Relaxed structures from a DFT study of one added water molecule (whole or as two hydroxyls) in amorphous In2O3

They can include metastable forms and reference structures, such as a clean host or a free molecule. Learned potentials proposed many of the starting structures, and made any amorphous part.

A periodic cell (H2In72O109), relaxed in r2SCAN:
183
Lattice="13.4645 0 0 0 13.4645 0 0 0 13.4645" pbc="T T T"
O 8.437 1.688 0.248
O 2.851 1.98 0.191
O 0.627 4.325 0.152
In 7.133 0.024 0.267
In 0.945 0.718 0.317
In 7.733 5.132 0.288
In 10.454 1.06 0.409
In 0.052 6.461 0.521
In 4.769 3.008 0.556
O 11.546 5.646 0.587
O 4.233 7.952 0.624
O 5.612 11.949 0.613
In 3.922 13.415 0.564
In 10.469 7.545 0.749
In 8.975 10.613 0.715
In 6.377 7.84 0.927
In 3.414 6.053 0.959
O 12.504 8.229 0.957
O 2.055 12.493 0.963
O 12.397 0.366 1.06
O 11.38 2.894 1.166
O 9.98 12.523 1.211
O 8.462 7.006 1.258
O 5.945 5.793 1.442
O 13.029 10.959 1.646
O 2.053 9.251 1.909
O 10.214 9.414 1.859
O 3.535 4.156 2.009
O 8.806 4.445 2.048
In 1.421 3.841 2.147
O 1.416 5.992 2.097
O 1.01 1.772 2.249
O 7.243 0.443 2.338
O 6.061 3.006 2.281
In 8.172 2.507 2.416
In 11.004 4.626 2.383
O 4.074 0.808 2.495
In 11.753 12.35 2.471
O 5.929 9.052 2.606
In 5.968 11.14 2.572
In 1.688 11.225 2.584
O 8.061 11.086 2.688
O 9.991 1.375 2.834
In 12.352 1.845 2.787
In 12.473 9.205 2.796
In 3.905 8.836 2.941
O 3.876 11.005 3.091
O 12.925 3.885 3.235
In 5.258 4.957 3.21
O 10.651 6.529 3.244
O 3.854 6.705 3.206
In 8.908 13.024 3.245
In 8.543 6.325 3.283
In 5.725 1.257 3.689
In 2.448 1.238 3.782
O 12.565 0.153 3.909
In 1.884 6.946 3.903
In 9.35 9.765 3.907
O 10.444 11.709 4
O 0.053 7.865 4.113
O 1.971 12.713 4.141
O 0.188 10.747 4.226
H 10.099 3.028 4.318
O 8.207 8.109 4.328
O 5.949 12.478 4.281
O 10.26 3.983 4.359
O 6.978 5.639 4.418
O 7.451 2.256 4.536
O 1.902 3.104 4.536
O 11.221 9.115 4.5
O 2.688 8.836 4.808
In 3.906 12.13 4.878
O 4.94 3.935 4.996
In 11.627 7.161 5.052
O 4.195 0.831 5.204
In 0.068 3.909 5.284
In 0.141 12.589 5.388
O 8.592 13.173 5.404
O 1.638 5.567 5.478
O 5.65 9.976 5.607
In 6.95 4.039 5.744
In 6.745 8.17 5.736
In 0.639 9.369 5.738
In 6.944 11.652 5.929
In 3.162 4.115 5.962
O 8.662 10.52 6.011
O 12.408 5.464 6.069
In 10.299 12.073 6.094
O 12.094 2.682 6.182
In 8.363 1.485 6.421
O 1.243 0.543 6.505
In 10.68 4.305 6.527
O 10.043 6.523 6.63
O 5.012 7.338 6.577
In 3.891 9.187 6.614
O 8.818 3.478 6.792
O 12.873 7.973 6.777
O 3.451 11.496 6.791
O 11.999 13.104 6.794
O 6.487 2.256 7.137
In 4.748 1.111 7.2
In 1.195 6.553 7.288
O 0.537 11.045 7.264
O 3.571 2.761 7.43
O 1.951 8.539 7.352
In 13.126 1.506 7.578
O 6.867 5.208 7.603
O 7.714 8.347 7.624
O 10.829 10.764 7.596
O 6.208 12.712 7.598
O 2.986 5.429 7.834
O 0.77 3.407 8.02
In 8.498 6.504 8.045
In 1.963 12.703 7.99
In 11.603 7.031 8.133
In 9.097 9.815 8.146
O 8.977 0.586 8.193
In 4.976 6.088 8.26
O 4.615 9.611 8.552
In 12.301 11.788 8.611
O 10.944 5.022 8.685
O 3.803 0.13 8.79
In 4.673 11.625 8.775
In 6.883 3.347 8.885
O 0.024 6.374 9.002
In 1.203 9.629 9.008
In 2.72 3.641 9.078
O 0.274 13.415 9.105
O 10.339 8.308 9.211
O 12.038 2.189 9.347
In 12.899 4.241 9.414
In 7.412 13.175 9.419
O 2.426 11.277 9.544
O 5.178 4.316 9.583
O 8.548 11.266 9.594
In 10.115 1.442 9.763
O 8.75 3.179 9.912
O 12.81 10.06 9.875
O 6.405 1.617 10.101
O 8.357 6.292 10.084
O 11.215 12.931 10.127
O 4.706 6.796 10.192
O 2.249 8.341 10.268
In 4.382 8.781 10.426
O 5.753 12.285 10.535
O 1.409 4.63 10.588
In 9.834 4.914 10.64
O 3.176 2.438 10.676
O 6.448 9.254 10.801
In 12.83 0.716 10.908
In 4.562 0.883 10.855
In 1.247 6.691 10.887
O 8.682 0.486 11.045
In 11.39 8.876 10.972
O 11.877 4.757 11.203
In 9.651 12.013 11.208
In 5.338 5.267 11.483
H 12.239 6.395 11.487
In 7.906 7.95 11.464
O 12.727 7.254 11.615
In 2.189 11.598 11.599
In 7.875 2.483 11.809
O 11.094 1.719 11.956
O 3.934 10.133 12.042
O 3.343 13.165 12.017
O 0.334 2.077 12.201
In 2.087 3.373 12.223
O 9.897 7.942 12.168
In 6.113 10.808 12.181
O 0.29 12.71 12.161
O 10.932 10.627 12.259
O 9.103 4.219 12.445
O 1.061 10.046 12.407
O 6.702 6.602 12.491
O 6.375 3.756 12.648
O 8.066 11.877 12.691
In 12.197 3.53 12.83
O 3.776 4.69 12.786
O 1.84 6.98 12.94
O 5.5 1.142 13.021
In 12.842 11.028 13.033
In 2.562 8.964 13.326
O 7.392 9.393 13.363

A periodic cell (H2In72O109), relaxed in HSE06:
183
Lattice="13.4645 0 0 0 13.4645 0 0 0 13.4645" pbc="T T T"
O 0.615 4.322 0.139
O 8.424 1.677 0.234
O 2.857 1.994 0.181
In 7.12 0.027 0.27
In 0.944 0.719 0.307
In 7.734 5.134 0.289
In 10.435 1.067 0.431
In 0.026 6.461 0.545
O 4.227 7.899 0.541
In 4.77 3.021 0.552
O 11.526 5.683 0.616
O 5.603 11.961 0.624
In 3.922 13.434 0.56
In 10.454 7.573 0.731
In 8.915 10.621 0.748
In 6.347 7.835 0.914
In 3.386 6.055 0.958
O 12.488 8.232 0.984
O 2.061 12.524 0.982
O 12.393 0.373 1.058
O 11.385 2.901 1.153
O 9.973 12.519 1.216
O 8.461 7.007 1.252
O 5.962 5.8 1.453
O 13.02 10.97 1.657
O 10.169 9.418 1.847
O 2.096 9.293 1.893
O 3.523 4.167 2
O 8.798 4.432 2.035
In 1.415 3.842 2.105
O 1.397 5.986 2.101
O 1.022 1.782 2.228
O 7.242 0.445 2.335
O 6.041 3.001 2.282
In 8.151 2.514 2.427
In 10.982 4.62 2.374
O 4.075 0.811 2.494
In 11.736 12.36 2.461
O 5.867 9.072 2.562
In 5.939 11.147 2.575
In 1.699 11.248 2.588
O 8.033 11.094 2.71
O 9.964 1.37 2.802
In 12.372 1.845 2.752
In 12.489 9.216 2.802
In 3.88 8.846 2.984
O 3.861 11.012 3.144
O 12.941 3.872 3.199
In 5.257 4.959 3.203
O 3.827 6.716 3.179
In 8.901 13.026 3.241
In 8.524 6.346 3.268
O 10.616 6.484 3.295
In 5.725 1.237 3.679
In 2.456 1.256 3.754
O 12.553 0.163 3.887
In 1.875 6.92 3.915
In 9.34 9.76 3.902
O 10.434 11.707 3.989
O 0.068 7.879 4.106
O 1.967 12.748 4.135
O 0.221 10.753 4.246
H 10.159 2.928 4.262
O 10.322 3.876 4.323
O 8.165 8.124 4.327
O 5.936 12.476 4.287
O 7.006 5.571 4.37
O 7.415 2.242 4.539
O 11.211 9.099 4.465
O 1.895 3.085 4.56
O 2.695 8.799 4.837
In 3.891 12.161 4.897
O 4.924 4.01 5.017
In 11.637 7.16 5.04
O 4.203 0.846 5.206
In 0.052 3.908 5.234
In 0.138 12.612 5.371
O 8.606 13.187 5.402
O 1.63 5.56 5.5
O 5.654 9.998 5.649
In 6.94 4.036 5.743
In 6.779 8.246 5.801
In 0.65 9.367 5.752
In 6.948 11.675 5.928
In 3.147 4.098 5.97
O 12.377 5.443 5.998
O 8.649 10.53 6.008
In 10.302 12.073 6.074
O 12.142 2.696 6.218
In 8.342 1.486 6.421
O 1.233 0.517 6.53
In 10.685 4.285 6.493
O 10.053 6.508 6.649
O 5.063 7.373 6.63
In 3.901 9.189 6.635
O 8.826 3.47 6.74
O 12.89 7.939 6.758
O 3.449 11.502 6.791
O 12.004 13.091 6.77
O 6.479 2.262 7.149
In 4.737 1.123 7.201
In 1.231 6.563 7.306
O 0.544 11.027 7.277
O 3.577 2.772 7.445
O 1.958 8.544 7.367
In 13.137 1.497 7.6
O 6.884 5.198 7.607
O 10.824 10.789 7.582
O 6.214 12.713 7.601
O 7.772 8.354 7.651
O 3.002 5.421 7.84
In 8.507 6.491 8.04
In 1.955 12.685 7.996
O 0.776 3.357 8.105
In 11.616 7.009 8.123
O 8.944 0.603 8.196
In 9.13 9.826 8.165
In 4.991 6.072 8.267
O 4.592 9.638 8.573
In 12.308 11.779 8.599
O 10.968 5 8.675
O 3.804 0.128 8.78
In 4.68 11.641 8.77
In 6.877 3.33 8.896
O 0.032 6.35 8.984
In 1.221 9.632 9.023
In 2.699 3.635 9.084
O 0.264 13.402 9.108
O 10.4 8.327 9.192
O 12.019 2.166 9.359
In 12.89 4.228 9.425
In 7.415 13.166 9.43
O 5.221 4.333 9.605
O 2.42 11.286 9.555
O 8.569 11.267 9.605
In 10.107 1.419 9.752
O 8.742 3.163 9.909
O 12.828 10.059 9.857
O 6.404 1.608 10.12
O 8.43 6.316 10.074
O 11.211 12.923 10.115
O 4.739 6.804 10.186
O 2.248 8.323 10.273
In 4.392 8.775 10.427
O 5.761 12.274 10.528
O 1.417 4.645 10.604
In 9.839 4.882 10.623
O 3.197 2.455 10.677
O 6.457 9.242 10.822
In 12.817 0.696 10.909
In 4.56 0.889 10.857
In 1.226 6.693 10.9
O 8.69 0.478 11.038
In 11.399 8.896 10.958
O 11.868 4.726 11.211
In 9.659 12.014 11.218
In 5.334 5.278 11.497
H 12.218 6.399 11.479
In 7.911 7.938 11.461
O 12.702 7.255 11.586
In 2.207 11.601 11.599
In 7.869 2.488 11.813
O 11.107 1.688 11.983
O 3.942 10.124 12.032
O 3.362 13.16 12.018
O 0.349 2.064 12.185
In 2.093 3.376 12.215
O 9.883 8.016 12.172
O 10.991 10.653 12.217
In 6.111 10.802 12.182
O 0.303 12.716 12.167
O 9.071 4.225 12.419
O 1.087 10.075 12.433
O 6.719 6.592 12.485
O 6.368 3.76 12.656
O 8.064 11.88 12.702
In 12.217 3.483 12.813
O 3.771 4.701 12.788
O 5.495 1.145 13.03
O 1.786 6.993 12.953
In 12.863 11.042 13.041
In 2.571 8.957 13.32
O 7.35 9.408 13.392

A periodic cell (H2In72O109), relaxed in r2SCAN:
183
Lattice="13.4645 0 0 0 13.4645 0 0 0 13.4645" pbc="T T T"
O 0.556 4.298 0.112
O 8.413 1.647 0.242
O 2.834 1.962 0.182
In 0.931 0.652 0.299
In 7.751 5.106 0.321
In 13.396 6.531 0.323
In 7.092 13.461 0.251
In 10.411 0.983 0.399
In 4.735 3 0.53
O 4.225 7.892 0.623
O 5.577 11.928 0.616
In 3.9 13.408 0.565
O 11.443 5.794 0.675
In 10.42 7.672 0.659
In 8.905 10.605 0.738
In 3.283 6.039 0.932
O 12.471 8.336 0.93
In 6.36 7.803 0.952
O 2.046 12.466 0.973
O 12.363 0.332 1.066
O 11.342 2.862 1.124
O 8.515 6.963 1.311
O 9.922 12.498 1.257
O 6.049 5.767 1.518
O 13.013 10.976 1.683
O 2.01 9.208 1.901
O 10.161 9.437 1.88
O 3.463 4.159 1.984
In 1.338 3.859 2.1
O 1.254 5.981 2.056
O 0.991 1.79 2.211
O 8.816 4.367 2.153
O 7.182 0.421 2.324
O 5.995 2.984 2.253
In 10.972 4.61 2.272
In 8.096 2.449 2.406
O 4.014 0.785 2.505
In 11.694 12.321 2.512
O 5.878 9.005 2.629
In 5.896 11.092 2.571
In 1.653 11.194 2.583
In 12.364 1.794 2.715
O 7.992 11.042 2.707
O 9.944 1.333 2.849
In 12.487 9.193 2.817
In 3.854 8.792 2.954
O 3.806 10.956 3.094
In 5.184 4.936 3.196
O 3.769 6.659 3.158
O 12.754 3.812 3.296
In 8.47 6.295 3.325
In 8.798 12.956 3.261
In 5.662 1.227 3.694
In 2.393 1.225 3.785
O 10.483 5.916 3.809
O 12.592 0.14 3.897
In 1.808 6.901 3.864
In 9.31 9.795 3.988
O 13.461 7.816 4.146
O 10.394 11.743 4.074
O 1.919 12.696 4.134
O 0.153 10.699 4.236
O 5.852 12.439 4.246
O 8.207 8.091 4.343
H 10.229 1.361 4.374
O 11.15 8.989 4.419
O 7.362 2.268 4.5
O 1.838 3.083 4.541
O 6.866 5.687 4.462
O 2.645 8.774 4.808
In 3.842 12.119 4.871
O 4.875 3.9 4.973
In 11.596 7.123 5.146
O 4.151 0.823 5.221
In 0.045 3.906 5.295
O 10.343 1.243 5.373
In 0.117 12.553 5.411
O 8.329 13.1 5.38
O 1.605 5.545 5.474
O 5.604 9.916 5.574
H 11.153 1.817 5.702
In 6.869 4.055 5.749
In 6.721 8.121 5.729
In 0.635 9.337 5.753
In 6.857 11.606 5.917
In 3.119 4.084 5.976
O 8.6 10.499 6.014
O 12.416 5.423 6.153
In 10.193 12.322 6.16
In 8.395 1.537 6.316
O 12.066 2.718 6.268
O 1.254 0.531 6.502
O 8.867 3.607 6.489
O 4.983 7.3 6.576
In 3.871 9.154 6.609
In 10.697 4.393 6.764
O 10.07 6.569 6.778
O 12.841 7.967 6.803
O 3.438 11.459 6.783
O 12.051 13.125 6.848
O 6.525 2.286 7.141
In 4.777 1.1 7.201
O 0.547 11.033 7.224
In 1.173 6.527 7.295
O 3.604 2.757 7.446
O 1.937 8.509 7.356
O 10.768 10.854 7.514
In 13.186 1.472 7.642
O 6.858 5.18 7.649
O 7.677 8.342 7.631
O 6.165 12.699 7.601
O 2.966 5.415 7.831
O 0.776 3.382 8.037
In 1.974 12.668 7.978
O 8.988 0.573 8.101
In 8.455 6.525 8.108
In 9.085 9.832 8.095
In 4.955 6.075 8.265
In 11.607 7.104 8.255
O 4.608 9.591 8.541
In 12.303 11.73 8.573
O 3.795 0.115 8.781
O 10.971 5.035 8.784
In 4.664 11.603 8.787
In 6.828 3.343 8.928
O 0.008 6.356 9.008
In 1.232 9.588 9.031
In 2.749 3.638 9.101
O 0.307 13.356 9.13
O 10.31 8.378 9.253
O 12.04 2.141 9.35
In 7.407 13.165 9.377
In 12.93 4.213 9.474
O 2.439 11.246 9.546
O 5.102 4.295 9.604
O 8.517 11.273 9.556
In 10.11 1.395 9.718
O 12.817 10.016 9.804
O 8.75 3.172 9.894
O 6.39 1.598 10.097
O 8.368 6.255 10.135
O 11.193 12.877 10.075
O 4.88 6.818 10.187
O 2.287 8.259 10.24
In 4.38 8.764 10.419
O 5.739 12.286 10.54
O 1.416 4.63 10.592
O 3.156 2.397 10.68
In 9.865 4.899 10.714
In 4.542 0.843 10.849
O 6.442 9.275 10.794
In 12.81 0.601 10.905
In 1.115 6.715 10.906
O 8.677 0.462 11.002
In 11.456 8.804 11.021
O 11.866 4.583 11.229
In 9.64 11.961 11.178
In 7.859 7.939 11.445
In 5.34 5.263 11.505
In 2.164 11.576 11.598
O 12.79 7.369 11.736
In 7.872 2.455 11.795
O 11.093 1.583 11.96
O 3.929 10.111 12.041
O 3.307 13.146 12.023
O 9.826 7.978 12.142
O 0.358 1.98 12.166
In 2.069 3.35 12.211
O 10.935 10.602 12.247
In 6.083 10.798 12.186
O 0.251 12.625 12.193
O 1.079 10.004 12.396
O 9.101 4.164 12.493
O 6.714 6.582 12.534
O 6.378 3.74 12.643
O 8.051 11.86 12.681
In 12.229 3.348 12.775
O 3.769 4.668 12.784
O 1.856 6.946 12.948
O 5.473 1.121 13.005
In 12.835 10.898 13.074
In 2.574 8.934 13.322
O 7.335 9.378 13.398

A periodic cell (H2In72O109), relaxed in HSE06:
183
Lattice="13.4645 0 0 0 13.4645 0 0 0 13.4645" pbc="T T T"
O 0.546 4.277 0.096
O 8.418 1.626 0.232
O 2.826 1.973 0.177
In 7.082 0.001 0.251
In 0.93 0.661 0.294
In 7.744 5.099 0.314
In 13.366 6.518 0.336
In 10.407 0.968 0.406
In 4.738 3.012 0.518
O 4.231 7.814 0.458
O 11.419 5.782 0.646
O 5.569 11.946 0.625
In 3.895 13.427 0.563
In 10.399 7.669 0.664
In 8.843 10.598 0.768
In 3.27 6.034 0.918
In 6.314 7.787 0.917
O 12.437 8.282 0.995
O 2.044 12.492 0.99
O 12.362 0.305 1.071
O 11.349 2.83 1.113
O 8.498 6.947 1.303
O 9.916 12.491 1.278
O 6.016 5.755 1.472
O 13.001 10.959 1.69
O 2.077 9.234 1.892
O 10.107 9.43 1.872
O 3.452 4.16 1.966
In 1.335 3.837 2.053
O 8.828 4.332 2.105
O 1.221 5.94 2.068
O 0.985 1.787 2.212
O 5.984 2.961 2.248
In 10.96 4.594 2.235
O 7.196 0.42 2.316
In 8.087 2.448 2.426
O 4.007 0.789 2.503
In 11.678 12.296 2.514
O 5.801 9.025 2.556
In 5.864 11.096 2.566
In 1.669 11.204 2.582
In 12.363 1.762 2.709
O 7.959 11.036 2.731
In 12.497 9.183 2.835
O 9.928 1.323 2.884
In 3.835 8.8 3.041
O 3.736 6.669 3.111
In 5.191 4.917 3.17
O 3.793 10.962 3.155
O 12.721 3.772 3.274
In 8.471 6.295 3.31
In 8.79 12.94 3.252
In 5.661 1.2 3.675
O 10.489 5.953 3.73
In 2.404 1.232 3.775
O 12.565 0.105 3.899
In 1.793 6.855 3.863
In 9.281 9.751 3.976
O 0.011 7.818 4.144
O 10.367 11.71 4.075
O 1.93 12.715 4.133
O 0.191 10.688 4.236
O 5.851 12.458 4.238
O 6.93 5.478 4.317
O 8.14 8.062 4.348
H 10.226 1.361 4.38
O 11.13 8.964 4.399
O 7.34 2.215 4.514
O 1.817 3.059 4.564
O 2.647 8.715 4.856
In 3.845 12.127 4.904
O 4.847 3.97 4.992
In 11.597 7.104 5.118
O 4.161 0.828 5.223
In 0.015 3.897 5.247
O 10.349 1.257 5.383
In 0.161 12.554 5.406
O 8.379 13.063 5.404
O 1.58 5.531 5.495
O 5.525 10.021 5.603
H 11.163 1.831 5.716
In 6.856 4.03 5.743
In 0.642 9.324 5.76
In 6.857 8.426 5.896
In 6.849 11.67 5.922
In 3.095 4.066 5.977
O 8.386 10.298 6
O 12.357 5.386 6.073
In 10.286 12.426 6.097
In 8.382 1.532 6.322
O 12.083 2.706 6.278
O 1.264 0.527 6.521
O 8.873 3.589 6.47
O 5.126 7.404 6.64
In 3.877 9.144 6.644
In 10.693 4.371 6.774
O 10.073 6.563 6.793
O 12.86 7.921 6.776
O 3.416 11.492 6.807
O 12.1 13.139 6.838
O 6.512 2.285 7.147
In 4.755 1.115 7.203
O 0.531 11.035 7.192
In 1.21 6.538 7.311
O 1.937 8.522 7.384
O 10.699 10.942 7.45
O 3.594 2.768 7.456
O 6.879 5.161 7.645
O 6.165 12.719 7.614
In 13.21 1.483 7.654
O 3.003 5.43 7.814
O 7.728 8.353 7.809
In 1.967 12.672 7.992
O 8.958 0.608 8.113
O 0.787 3.369 8.091
In 8.46 6.49 8.098
In 9.114 9.862 8.139
In 4.992 6.091 8.25
In 11.619 7.098 8.245
In 12.295 11.724 8.542
O 4.574 9.627 8.575
O 3.799 0.126 8.786
O 11.001 5.024 8.771
In 4.662 11.628 8.791
In 6.824 3.324 8.933
O 0.019 6.35 8.994
In 2.759 3.663 9.104
In 1.253 9.599 9.056
O 0.297 13.356 9.121
O 10.411 8.441 9.238
O 12.03 2.13 9.349
In 7.41 13.168 9.396
In 12.94 4.212 9.483
O 5.137 4.317 9.604
O 2.421 11.268 9.559
O 8.537 11.291 9.581
In 10.111 1.382 9.709
O 12.837 10.042 9.767
O 8.743 3.163 9.891
O 6.391 1.594 10.116
O 8.474 6.29 10.124
O 11.195 12.873 10.052
O 4.877 6.817 10.173
O 2.282 8.265 10.272
In 4.396 8.756 10.431
O 5.747 12.281 10.537
O 1.429 4.653 10.597
O 3.175 2.421 10.673
In 9.875 4.862 10.702
O 6.45 9.26 10.822
In 12.81 0.59 10.892
In 4.54 0.856 10.851
In 1.101 6.726 10.921
O 8.69 0.463 10.998
In 11.478 8.841 11.029
O 11.86 4.537 11.224
In 9.656 11.976 11.193
In 7.878 7.932 11.434
In 5.333 5.274 11.507
In 2.196 11.575 11.607
O 12.778 7.385 11.729
In 7.875 2.459 11.802
O 11.111 1.539 11.976
O 3.935 10.114 12.032
O 3.328 13.147 12.025
O 0.365 1.971 12.151
In 2.071 3.349 12.197
O 9.815 8.096 12.168
O 11.012 10.655 12.204
In 6.082 10.793 12.189
O 0.283 12.65 12.187
O 1.1 10.042 12.442
O 9.077 4.162 12.469
O 6.747 6.564 12.501
O 6.371 3.738 12.634
O 8.059 11.864 12.698
In 12.235 3.308 12.766
O 3.764 4.662 12.771
O 5.467 1.126 13.018
O 1.804 6.945 12.973
In 12.864 10.965 13.081
In 2.584 8.92 13.318
O 7.284 9.396 13.428
